Relaxed structures from a DFT study of Al substituting for Ru at the Σ5 (310)[001] symmetric tilt grain boundary in CsCl-type RuAl

They can include metastable forms and reference structures, such as a clean host or a free molecule. Learned potentials proposed many of the starting structures, and made any amorphous part.

A periodic cell (Al79Ru77), relaxed in r2SCAN with the first 24 atoms held:
156
Lattice="8.9491 0 0 0 9.4332 0 0 0 25.0331" pbc="T T T"
Ru 1.492 8.683 0.612
Ru 4.475 8.683 0.612
Ru 7.458 8.683 0.612
Al 0 4.099 0.861
Al 2.983 4.099 0.861
Al 5.966 4.099 0.861
Ru 1.492 5.923 1.692
Ru 4.475 5.923 1.692
Ru 7.458 5.923 1.692
Al 0 0.98 1.961
Al 2.983 0.98 1.961
Al 5.966 0.98 1.961
Al 0 8.631 23.527
Al 2.983 8.631 23.527
Al 5.966 8.631 23.527
Ru 1.492 3.82 23.87
Ru 4.475 3.82 23.87
Ru 7.458 3.82 23.87
Al 0 1.786 24.472
Al 2.983 1.786 24.472
Al 5.966 1.786 24.472
Ru 0 6.539 24.729
Ru 2.983 6.539 24.729
Ru 5.966 6.539 24.729
Ru 1.492 2.96 2.544
Ru 4.475 2.96 2.542
Ru 7.458 2.96 2.544
Al 0 7.753 2.629
Al 2.983 7.753 2.631
Al 5.967 7.753 2.631
Al 0 4.81 3.621
Al 2.983 4.811 3.62
Al 5.967 4.811 3.62
Ru 1.491 0.105 3.687
Ru 4.475 0.105 3.686
Ru 7.458 0.105 3.687
Al 0.001 2.032 4.539
Al 2.985 2.033 4.538
Al 5.965 2.033 4.538
Ru 1.49 6.721 4.482
Ru 4.475 6.721 4.483
Ru 7.459 6.721 4.482
Ru 1.492 3.875 5.487
Ru 4.475 3.878 5.485
Ru 7.459 3.875 5.487
Al 0 8.559 5.548
Al 2.983 8.559 5.547
Al 5.967 8.559 5.547
Ru 1.495 1.048 6.433
Ru 4.476 1.048 6.438
Ru 7.456 1.048 6.433
Al 0.001 5.8 6.363
Al 2.978 5.802 6.36
Al 5.973 5.802 6.36
Al 0.002 2.894 7.39
Al 2.988 2.897 7.388
Al 5.964 2.898 7.387
Ru 1.493 7.627 7.407
Ru 4.476 7.628 7.403
Ru 7.459 7.627 7.406
Ru 1.487 4.833 8.237
Ru 4.476 4.838 8.219
Ru 7.467 4.833 8.237
Al 0.002 0.112 8.293
Al 2.993 0.119 8.304
Al 5.96 0.118 8.304
Ru 1.499 1.992 9.348
Ru 7.455 1.992 9.346
Al 0.002 6.612 9.31
Al 2.988 6.616 9.289
Al 5.965 6.616 9.289
Ru 4.477 2.018 9.406
Al 0.002 3.946 10.022
Al 2.982 3.971 9.983
Al 5.971 3.972 9.982
Ru 1.501 8.478 10.176
Ru 4.477 8.479 10.185
Ru 7.452 8.478 10.175
Al 0.002 0.776 10.96
Al 2.99 0.81 11.021
Al 5.966 0.81 11.021
Ru 1.504 5.614 11.349
Ru 4.476 5.59 11.336
Ru 7.448 5.613 11.35
Al 0.002 7.684 11.975
Al 2.976 7.669 11.966
Al 5.978 7.669 11.966
Ru 3.17 2.943 12.172
Ru 5.78 2.944 12.17
Al 0.005 2.742 12.494
Ru 1.508 0.584 13.077
Ru 7.447 0.581 13.077
Ru 4.478 0.754 13.147
Al 0.003 5.36 13.387
Al 3.014 5.355 13.386
Al 5.939 5.355 13.386
Ru 1.534 3.553 14.203
Ru 7.419 3.552 14.2
Ru 4.476 3.505 14.286
Al 0.003 8.439 14.486
Al 2.996 8.438 14.49
Al 5.958 8.438 14.49
Al 0.002 1.695 15.118
Al 2.958 1.66 15.116
Al 5.996 1.66 15.116
Ru 1.498 6.476 15.079
Ru 4.477 6.47 15.102
Ru 7.456 6.476 15.078
Al 0.002 4.606 16.119
Al 2.971 4.62 16.15
Al 5.983 4.619 16.149
Ru 1.49 9.333 16.207
Ru 4.477 9.336 16.214
Ru 7.464 9.332 16.208
Ru 1.494 2.703 17.003
Ru 4.476 2.701 16.997
Ru 7.459 2.703 17.003
Al 0.002 7.397 17.06
Al 2.979 7.403 17.07
Al 5.974 7.403 17.07
Ru 1.489 5.551 18.009
Ru 4.476 5.553 18.014
Ru 7.463 5.551 18.009
Al 0.001 0.878 18.067
Al 2.981 0.873 18.073
Al 5.971 0.873 18.073
Al 0.001 3.631 18.885
Al 2.983 3.631 18.886
Al 5.968 3.631 18.886
Ru 1.488 8.387 18.954
Ru 4.475 8.385 18.952
Ru 7.462 8.387 18.955
Ru 1.49 1.804 19.931
Ru 4.475 1.807 19.929
Ru 7.46 1.805 19.931
Al 0.001 6.536 19.911
Al 2.982 6.538 19.91
Al 5.968 6.537 19.91
Ru 1.492 4.605 20.759
Ru 4.475 4.602 20.759
Ru 7.457 4.605 20.759
Al 0.001 9.315 20.823
Al 2.983 9.315 20.819
Al 5.967 9.315 20.82
Al 0 2.825 21.819
Al 2.982 2.824 21.819
Al 5.968 2.824 21.819
Ru 1.492 7.445 21.87
Ru 4.475 7.447 21.869
Ru 7.457 7.445 21.87
Al 0 5.485 22.531
Al 2.983 5.486 22.531
Al 5.966 5.486 22.531
Ru 1.492 0.952 22.7
Ru 4.475 0.952 22.7
Ru 7.457 0.952 22.7

A periodic cell (Al79Ru77), relaxed in r2SCAN with the first 24 atoms held:
156
Lattice="8.9491 0 0 0 9.4332 0 0 0 25.0331" pbc="T T T"
Ru 1.492 8.683 0.612
Ru 4.475 8.683 0.612
Ru 7.458 8.683 0.612
Al 0 4.099 0.861
Al 2.983 4.099 0.861
Al 5.966 4.099 0.861
Ru 1.492 5.923 1.692
Ru 4.475 5.923 1.692
Ru 7.458 5.923 1.692
Al 0 0.98 1.961
Al 2.983 0.98 1.961
Al 5.966 0.98 1.961
Al 0 8.631 23.527
Al 2.983 8.631 23.527
Al 5.966 8.631 23.527
Ru 1.492 3.82 23.87
Ru 4.475 3.82 23.87
Ru 7.458 3.82 23.87
Al 0 1.786 24.472
Al 2.983 1.786 24.472
Al 5.966 1.786 24.472
Ru 0 6.539 24.729
Ru 2.983 6.539 24.729
Ru 5.966 6.539 24.729
Ru 1.492 2.957 2.536
Ru 4.475 2.957 2.534
Ru 7.458 2.957 2.534
Al 0 7.752 2.625
Al 2.983 7.752 2.625
Al 5.966 7.752 2.625
Al 0.001 4.807 3.614
Al 2.983 4.807 3.614
Al 5.966 4.808 3.613
Ru 1.491 0.1 3.678
Ru 4.475 0.101 3.679
Ru 7.457 0.101 3.679
Al 0 2.03 4.529
Al 2.984 2.03 4.529
Al 5.967 2.03 4.528
Ru 1.491 6.716 4.475
Ru 4.474 6.717 4.474
Ru 7.458 6.717 4.474
Ru 1.492 3.871 5.475
Ru 4.477 3.87 5.473
Ru 7.457 3.87 5.473
Al 5.967 8.55 5.537
Al 2.985 8.551 5.535
Al 8.948 8.552 5.535
Ru 1.493 1.039 6.415
Ru 4.478 1.038 6.416
Ru 7.458 1.038 6.416
Al 2.989 5.794 6.35
Al 5.967 5.797 6.351
Al 8.945 5.794 6.35
Al 2.988 2.886 7.369
Al 5.968 2.886 7.369
Al 8.947 2.886 7.369
Ru 1.493 7.619 7.387
Ru 4.476 7.624 7.395
Ru 7.458 7.624 7.395
Ru 1.493 4.829 8.209
Ru 4.48 4.823 8.214
Ru 7.456 4.823 8.215
Al 2.988 0.108 8.281
Al 5.968 0.111 8.293
Al 8.947 0.107 8.28
Ru 1.494 1.975 9.322
Ru 4.482 1.987 9.333
Ru 7.455 1.987 9.334
Al 2.996 6.603 9.275
Al 5.968 6.609 9.277
Al 8.94 6.603 9.276
Al 0.016 3.949 9.965
Al 2.971 3.949 9.964
Al 5.968 3.939 9.985
Ru 1.494 8.454 10.167
Ru 4.48 8.482 10.178
Ru 7.456 8.481 10.178
Al 2.993 0.812 10.953
Al 5.968 0.812 11.033
Al 8.944 0.811 10.953
Ru 4.477 5.592 11.311
Ru 7.458 5.592 11.312
Ru 1.494 5.6 11.355
Al 3.022 7.628 11.942
Al 5.968 7.631 11.944
Al 8.914 7.628 11.943
Ru 3.029 2.932 12.147
Ru 8.901 2.931 12.147
Ru 5.967 2.918 12.198
Ru 4.398 0.658 13.133
Ru 7.54 0.657 13.133
Al 1.493 1.058 13.199
Al 3.014 5.325 13.38
Al 5.967 5.332 13.381
Al 8.923 5.326 13.379
Ru 1.492 3.511 14.214
Ru 4.483 3.484 14.219
Ru 7.452 3.485 14.219
Al 3.022 8.408 14.496
Al 5.968 8.416 14.488
Al 8.914 8.408 14.496
Ru 1.494 6.478 15.038
Ru 4.485 6.44 15.109
Ru 7.452 6.44 15.107
Al 5.968 1.659 15.155
Al 3.047 1.738 15.288
Al 8.888 1.738 15.288
Al 0.001 4.598 16.151
Al 2.985 4.598 16.15
Al 5.967 4.603 16.152
Ru 4.479 9.313 16.215
Ru 7.457 9.313 16.215
Ru 1.494 9.356 16.163
Ru 1.493 2.715 17.053
Ru 4.503 2.718 17.061
Ru 7.432 2.718 17.061
Al 0.01 7.4 17.066
Al 2.976 7.401 17.066
Al 5.968 7.392 17.084
Ru 1.493 5.56 18.008
Ru 4.471 5.553 18.021
Ru 7.464 5.553 18.021
Al 2.987 0.871 18.077
Al 5.967 0.856 18.084
Al 8.947 0.871 18.077
Al 0.002 3.639 18.913
Al 2.982 3.639 18.914
Al 5.967 3.651 18.934
Ru 1.492 8.387 18.955
Ru 4.471 8.382 18.965
Ru 7.462 8.382 18.965
Ru 1.492 1.799 19.94
Ru 4.475 1.802 19.941
Ru 7.458 1.802 19.94
Al 0.002 6.535 19.915
Al 2.982 6.535 19.915
Al 5.967 6.534 19.917
Ru 1.492 4.607 20.773
Ru 4.472 4.608 20.779
Ru 7.461 4.607 20.779
Al 0.001 9.316 20.827
Al 2.983 9.316 20.827
Al 5.966 9.313 20.826
Al 0.003 2.822 21.822
Al 2.981 2.822 21.822
Al 5.966 2.825 21.824
Ru 1.492 7.449 21.869
Ru 4.475 7.446 21.876
Ru 7.458 7.446 21.876
Al 0.003 5.489 22.539
Al 2.981 5.489 22.539
Al 5.966 5.487 22.539
Ru 1.492 0.951 22.707
Ru 4.475 0.952 22.705
Ru 7.457 0.952 22.705

A periodic cell (Al79Ru77), relaxed in r2SCAN with the first 24 atoms held:
156
Lattice="8.9491 0 0 0 9.4332 0 0 0 25.0331" pbc="T T T"
Ru 1.492 8.683 0.612
Ru 4.475 8.683 0.612
Ru 7.458 8.683 0.612
Al 0 4.099 0.861
Al 2.983 4.099 0.861
Al 5.966 4.099 0.861
Ru 1.492 5.923 1.692
Ru 4.475 5.923 1.692
Ru 7.458 5.923 1.692
Al 0 0.98 1.961
Al 2.983 0.98 1.961
Al 5.966 0.98 1.961
Al 0 8.631 23.527
Al 2.983 8.631 23.527
Al 5.966 8.631 23.527
Ru 1.492 3.82 23.87
Ru 4.475 3.82 23.87
Ru 7.458 3.82 23.87
Al 0 1.786 24.472
Al 2.983 1.786 24.472
Al 5.966 1.786 24.472
Ru 0 6.539 24.729
Ru 2.983 6.539 24.729
Ru 5.966 6.539 24.729
Ru 1.492 2.964 2.544
Ru 4.475 2.964 2.543
Ru 7.457 2.963 2.543
Al 0 7.754 2.631
Al 2.983 7.754 2.631
Al 5.966 7.753 2.632
Al 0.001 4.82 3.62
Al 2.983 4.82 3.619
Al 5.966 4.82 3.619
Ru 1.491 0.112 3.687
Ru 4.475 0.11 3.686
Ru 7.457 0.11 3.686
Al 2.985 2.045 4.534
Al 5.966 2.044 4.535
Al 8.948 2.045 4.534
Ru 1.491 6.729 4.487
Ru 4.474 6.729 4.488
Ru 7.457 6.729 4.488
Ru 1.492 3.89 5.486
Ru 4.475 3.892 5.484
Ru 7.458 3.891 5.484
Al 2.985 8.571 5.546
Al 5.966 8.572 5.547
Al 8.948 8.57 5.545
Ru 1.492 1.065 6.425
Ru 4.475 1.067 6.425
Ru 7.459 1.066 6.425
Al 0.004 5.809 6.374
Al 2.98 5.809 6.374
Al 5.967 5.81 6.373
Al 0.001 2.925 7.384
Al 2.985 2.924 7.384
Al 5.967 2.924 7.382
Ru 1.492 7.649 7.403
Ru 4.473 7.645 7.402
Ru 7.46 7.646 7.403
Ru 4.473 4.853 8.245
Ru 7.463 4.853 8.247
Al 2.988 0.146 8.292
Al 5.967 0.141 8.288
Al 8.948 0.145 8.292
Ru 1.492 4.848 8.257
Ru 1.493 2.026 9.346
Ru 4.481 2.021 9.329
Ru 7.455 2.019 9.325
Al 0.008 6.644 9.298
Al 2.978 6.645 9.297
Al 5.967 6.651 9.287
Al 2.993 3.964 10.04
Al 5.968 3.978 10.023
Al 8.942 3.963 10.044
Ru 1.493 8.543 10.152
Ru 4.473 8.53 10.167
Ru 7.463 8.53 10.167
Al 5.968 0.85 10.994
Al 2.994 0.88 11.012
Al 8.941 0.882 11.012
Ru 4.484 5.683 11.312
Ru 7.45 5.684 11.315
Ru 1.494 5.639 11.355
Al 0.031 7.739 11.946
Al 2.956 7.739 11.946
Al 5.967 7.714 11.945
Ru 5.949 2.912 12.222
Ru 0.187 2.949 12.29
Ru 2.817 2.951 12.286
Ru 1.494 0.441 13.079
Ru 4.487 0.692 13.122
Ru 7.447 0.693 13.118
Al 3.061 5.381 13.329
Al 8.879 5.377 13.328
Al 5.964 5.312 13.359
Ru 4.448 3.473 14.242
Ru 7.477 3.474 14.229
Al 1.499 3.545 14.362
Al 2.996 8.343 14.495
Al 8.94 8.345 14.493
Al 5.969 8.404 14.479
Ru 1.493 6.336 15.047
Al 3.033 1.542 15.113
Al 8.902 1.548 15.107
Al 5.969 1.631 15.14
Ru 4.491 6.415 15.096
Ru 7.446 6.415 15.09
Al 3.065 4.645 16.234
Al 5.969 4.573 16.161
Al 8.869 4.641 16.229
Ru 1.492 9.279 16.192
Ru 4.483 9.269 16.215
Ru 7.454 9.269 16.213
Ru 1.494 2.713 16.84
Ru 4.481 2.67 17
Ru 7.456 2.67 16.997
Al 0.004 7.363 17.081
Al 2.982 7.364 17.083
Al 5.969 7.364 17.081
Al 0.01 0.86 18.045
Al 2.976 0.859 18.045
Ru 1.492 5.523 18.014
Al 5.968 0.847 18.072
Ru 4.496 5.537 18.058
Ru 7.44 5.536 18.056
Al 0.008 3.6 18.871
Al 2.976 3.601 18.872
Al 5.968 3.589 18.892
Ru 1.492 8.377 18.957
Ru 4.47 8.371 18.959
Ru 7.464 8.372 18.959
Ru 1.492 1.786 19.919
Ru 4.464 1.785 19.925
Ru 7.47 1.785 19.925
Al 0.01 6.53 19.921
Al 2.974 6.529 19.921
Al 5.968 6.545 19.943
Ru 1.492 4.589 20.761
Ru 4.474 4.591 20.759
Ru 7.459 4.591 20.759
Al 0.002 9.3 20.823
Al 2.982 9.3 20.823
Al 5.967 9.307 20.822
Al 0 2.816 21.815
Al 2.985 2.816 21.815
Al 5.967 2.813 21.81
Ru 1.492 7.434 21.881
Ru 4.474 7.437 21.881
Ru 7.459 7.436 21.882
Al 0.001 5.474 22.533
Al 2.983 5.474 22.533
Al 5.967 5.473 22.534
Ru 4.475 0.948 22.701
Ru 7.457 0.948 22.701
Ru 1.492 0.951 22.693

A periodic cell (Al79Ru77), relaxed in r2SCAN with the first 24 atoms held:
156
Lattice="8.9491 0 0 0 9.4332 0 0 0 25.0331" pbc="T T T"
Ru 1.492 8.683 0.612
Ru 4.475 8.683 0.612
Ru 7.458 8.683 0.612
Al 0 4.099 0.861
Al 2.983 4.099 0.861
Al 5.966 4.099 0.861
Ru 1.492 5.923 1.692
Ru 4.475 5.923 1.692
Ru 7.458 5.923 1.692
Al 0 0.98 1.961
Al 2.983 0.98 1.961
Al 5.966 0.98 1.961
Al 0 8.631 23.527
Al 2.983 8.631 23.527
Al 5.966 8.631 23.527
Ru 1.492 3.82 23.87
Ru 4.475 3.82 23.87
Ru 7.458 3.82 23.87
Al 0 1.786 24.472
Al 2.983 1.786 24.472
Al 5.966 1.786 24.472
Ru 0 6.539 24.729
Ru 2.983 6.539 24.729
Ru 5.966 6.539 24.729
Ru 1.492 2.954 2.537
Ru 4.475 2.957 2.534
Ru 7.458 2.957 2.534
Al 0.003 7.749 2.635
Al 2.98 7.749 2.635
Al 5.966 7.748 2.634
Al 0.006 4.812 3.611
Al 2.977 4.812 3.611
Al 5.966 4.826 3.588
Ru 1.492 0.103 3.689
Ru 4.473 0.097 3.678
Ru 7.459 0.097 3.678
Al 0.004 2.018 4.539
Al 2.979 2.017 4.54
Al 5.966 2.007 4.533
Ru 1.491 6.718 4.492
Ru 4.469 6.715 4.484
Ru 7.462 6.715 4.484
Ru 4.495 3.872 5.432
Ru 7.438 3.872 5.433
Ru 1.492 3.861 5.47
Al 5.966 8.553 5.534
Al 0.001 8.548 5.551
Al 2.982 8.549 5.551
Ru 4.471 1.036 6.438
Ru 7.462 1.035 6.438
Al 0.001 5.763 6.37
Al 2.982 5.763 6.37
Al 5.966 5.755 6.351
Ru 1.492 1.057 6.534
Al 3.078 2.956 7.264
Al 8.855 2.955 7.263
Al 5.966 2.896 7.374
Ru 1.491 7.59 7.409
Ru 4.501 7.579 7.385
Ru 7.431 7.578 7.385
Al 5.967 0.099 8.296
Ru 1.492 4.72 8.286
Ru 4.48 4.817 8.255
Ru 7.454 4.817 8.254
Al 3.067 9.416 8.254
Al 8.865 9.416 8.254
Al 1.492 1.95 9.167
Ru 4.364 1.978 9.348
Ru 7.571 1.979 9.348
Al 0.006 6.618 9.287
Al 2.978 6.617 9.286
Al 5.966 6.612 9.314
Al 5.967 3.916 10.02
Al 3.045 4.01 10.07
Al 8.889 4.011 10.071
Ru 4.477 8.493 10.191
Ru 7.457 8.493 10.191
Ru 1.493 8.56 10.164
Al 5.967 0.846 10.992
Al 3.028 0.786 11.097
Al 8.907 0.786 11.097
Ru 1.492 5.619 11.337
Ru 4.49 5.647 11.359
Ru 7.444 5.647 11.36
Al 0.017 7.646 11.95
Al 2.967 7.646 11.95
Al 5.967 7.691 11.983
Ru 3.027 2.912 12.237
Ru 5.966 2.917 12.24
Ru 8.908 2.912 12.237
Ru 1.494 0.747 13.135
Ru 4.501 0.758 13.168
Ru 7.436 0.758 13.168
Al 2.989 5.34 13.384
Al 5.967 5.342 13.398
Al 8.947 5.34 13.384
Ru 1.493 3.514 14.228
Ru 4.478 3.51 14.249
Ru 7.457 3.51 14.247
Al 5.968 8.445 14.507
Al 2.991 8.452 14.483
Al 8.945 8.453 14.483
Ru 1.493 6.478 15.066
Ru 4.474 6.472 15.078
Ru 7.461 6.473 15.077
Al 0.003 1.681 15.164
Al 2.983 1.68 15.164
Al 5.968 1.683 15.189
Al 0.006 4.629 16.154
Al 2.98 4.629 16.154
Al 5.968 4.628 16.161
Ru 1.493 9.328 16.209
Ru 4.473 9.329 16.222
Ru 7.463 9.329 16.222
Ru 1.493 2.716 17.016
Ru 4.473 2.719 17.022
Ru 7.462 2.719 17.022
Al 0.004 7.401 17.065
Al 2.982 7.401 17.065
Al 5.967 7.4 17.071
Ru 1.493 5.561 18.019
Ru 4.474 5.561 18.02
Ru 7.46 5.561 18.02
Al 0.005 0.88 18.076
Al 2.981 0.88 18.077
Al 5.968 0.883 18.078
Al 0.003 3.639 18.899
Al 2.981 3.639 18.899
Al 5.967 3.639 18.899
Ru 1.492 8.39 18.956
Ru 4.475 8.391 18.956
Ru 7.459 8.391 18.956
Ru 1.492 1.809 19.936
Ru 4.475 1.809 19.936
Ru 7.459 1.809 19.936
Al 0 6.543 19.917
Al 2.984 6.543 19.917
Al 5.966 6.543 19.917
Ru 1.492 4.609 20.767
Ru 4.475 4.607 20.766
Ru 7.458 4.607 20.766
Al 0 9.317 20.823
Al 2.983 9.317 20.823
Al 5.966 9.318 20.823
Al 0.001 2.827 21.823
Al 2.983 2.827 21.822
Al 5.966 2.826 21.822
Ru 1.492 7.448 21.873
Ru 4.474 7.448 21.874
Ru 7.458 7.448 21.874
Al -0.001 5.487 22.535
Al 2.984 5.487 22.535
Al 5.966 5.487 22.535
Ru 1.492 0.953 22.702
Ru 4.474 0.952 22.703
Ru 7.458 0.952 22.703

A periodic cell (Al79Ru77), relaxed in r2SCAN with the first 24 atoms held:
156
Lattice="8.9491 0 0 0 9.4332 0 0 0 25.0331" pbc="T T T"
Ru 1.492 8.683 0.612
Ru 4.475 8.683 0.612
Ru 7.458 8.683 0.612
Al 0 4.099 0.861
Al 2.983 4.099 0.861
Al 5.966 4.099 0.861
Ru 1.492 5.923 1.692
Ru 4.475 5.923 1.692
Ru 7.458 5.923 1.692
Al 0 0.98 1.961
Al 2.983 0.98 1.961
Al 5.966 0.98 1.961
Al 0 8.631 23.527
Al 2.983 8.631 23.527
Al 5.966 8.631 23.527
Ru 1.492 3.82 23.87
Ru 4.475 3.82 23.87
Ru 7.458 3.82 23.87
Al 0 1.786 24.472
Al 2.983 1.786 24.472
Al 5.966 1.786 24.472
Ru 0 6.539 24.729
Ru 2.983 6.539 24.729
Ru 5.966 6.539 24.729
Ru 1.491 2.958 2.536
Ru 4.474 2.959 2.536
Ru 7.458 2.959 2.536
Al 0 7.753 2.625
Al 2.983 7.753 2.625
Al 5.966 7.753 2.624
Al 2.984 4.81 3.615
Al 5.966 4.81 3.615
Al 8.948 4.81 3.615
Ru 1.491 0.104 3.682
Ru 4.474 0.103 3.68
Ru 7.457 0.103 3.68
Al 2.985 2.035 4.528
Al 5.966 2.034 4.529
Al 8.948 2.035 4.528
Ru 1.491 6.72 4.476
Ru 4.475 6.72 4.476
Ru 7.456 6.72 4.476
Ru 1.492 3.874 5.473
Ru 4.475 3.876 5.478
Ru 7.457 3.876 5.478
Al 2.984 8.554 5.537
Al 5.966 8.556 5.537
Al 8.948 8.555 5.537
Ru 1.492 1.046 6.414
Ru 4.475 1.046 6.417
Ru 7.458 1.046 6.417
Al 2.986 5.8 6.353
Al 5.967 5.799 6.357
Al 8.947 5.8 6.353
Al 0.001 2.891 7.376
Al 2.983 2.891 7.376
Al 5.967 2.893 7.376
Ru 1.492 7.628 7.391
Ru 4.476 7.629 7.394
Ru 7.457 7.63 7.394
Ru 1.493 4.826 8.208
Ru 4.476 4.827 8.221
Ru 7.458 4.828 8.222
Al 0.002 0.124 8.281
Al 2.984 0.124 8.282
Al 5.967 0.122 8.283
Ru 1.493 1.993 9.341
Ru 4.476 1.989 9.334
Ru 7.459 1.989 9.334
Al -0.001 6.612 9.271
Al 2.986 6.612 9.27
Al 5.966 6.611 9.277
Al 0.003 3.95 9.99
Al 2.983 3.95 9.99
Al 5.967 3.948 9.99
Ru 1.493 8.497 10.142
Ru 4.476 8.49 10.161
Ru 7.458 8.489 10.161
Al 0 0.809 11
Al 2.986 0.809 11
Al 5.968 0.82 10.998
Ru 1.492 5.636 11.278
Ru 4.481 5.611 11.326
Ru 7.453 5.61 11.328
Al 0.017 7.65 11.914
Al 2.968 7.65 11.914
Al 5.968 7.654 11.915
Ru 0.032 2.902 12.193
Ru 2.951 2.902 12.193
Ru 5.965 2.925 12.195
Ru 1.493 0.664 13.119
Ru 4.488 0.792 13.122
Ru 7.448 0.791 13.122
Al 0.038 5.336 13.315
Al 2.947 5.336 13.315
Al 5.966 5.375 13.399
Ru 1.492 3.529 14.228
Ru 4.46 3.526 14.195
Ru 7.472 3.527 14.195
Al 3.042 8.488 14.421
Al 8.891 8.489 14.421
Al 5.966 8.408 14.463
Al 5.967 1.693 15.137
Ru 4.365 6.455 15.076
Ru 7.567 6.456 15.077
Al 0 1.672 15.153
Al 2.984 1.672 15.153
Al 1.492 6.446 15.372
Al 5.966 4.585 16.144
Al 3.06 4.481 16.19
Al 8.872 4.482 16.19
Ru 1.492 9.228 16.168
Ru 4.482 9.312 16.185
Ru 7.451 9.312 16.186
Ru 1.492 2.672 17.011
Ru 4.496 2.663 17.033
Ru 7.437 2.662 17.033
Al 5.966 7.402 17.083
Al 3.086 7.473 17.204
Al 8.847 7.472 17.204
Ru 1.492 5.578 17.898
Ru 4.476 5.544 18.003
Ru 7.456 5.544 18.004
Al 2.986 0.842 18.066
Al 5.966 0.837 18.081
Al 8.947 0.842 18.066
Al 0.007 3.634 18.89
Al 2.977 3.634 18.89
Al 5.965 3.63 18.903
Ru 1.491 8.384 18.976
Ru 4.498 8.39 19.012
Ru 7.434 8.39 19.012
Ru 1.491 1.806 19.922
Ru 4.468 1.805 19.929
Ru 7.463 1.805 19.929
Al 0.005 6.524 19.91
Al 2.978 6.523 19.909
Al 5.966 6.513 19.919
Ru 1.492 4.605 20.763
Ru 4.472 4.599 20.77
Ru 7.461 4.599 20.769
Al 0.005 9.322 20.835
Al 2.977 9.322 20.835
Al 5.966 9.338 20.858
Al 0.003 2.82 21.814
Al 2.98 2.82 21.815
Al 5.966 2.82 21.816
Ru 1.492 7.442 21.877
Ru 4.474 7.443 21.879
Ru 7.458 7.443 21.88
Al 0.002 5.483 22.534
Al 2.982 5.483 22.534
Al 5.966 5.481 22.535
Ru 1.492 0.953 22.707
Ru 4.473 0.954 22.709
Ru 7.459 0.954 22.709
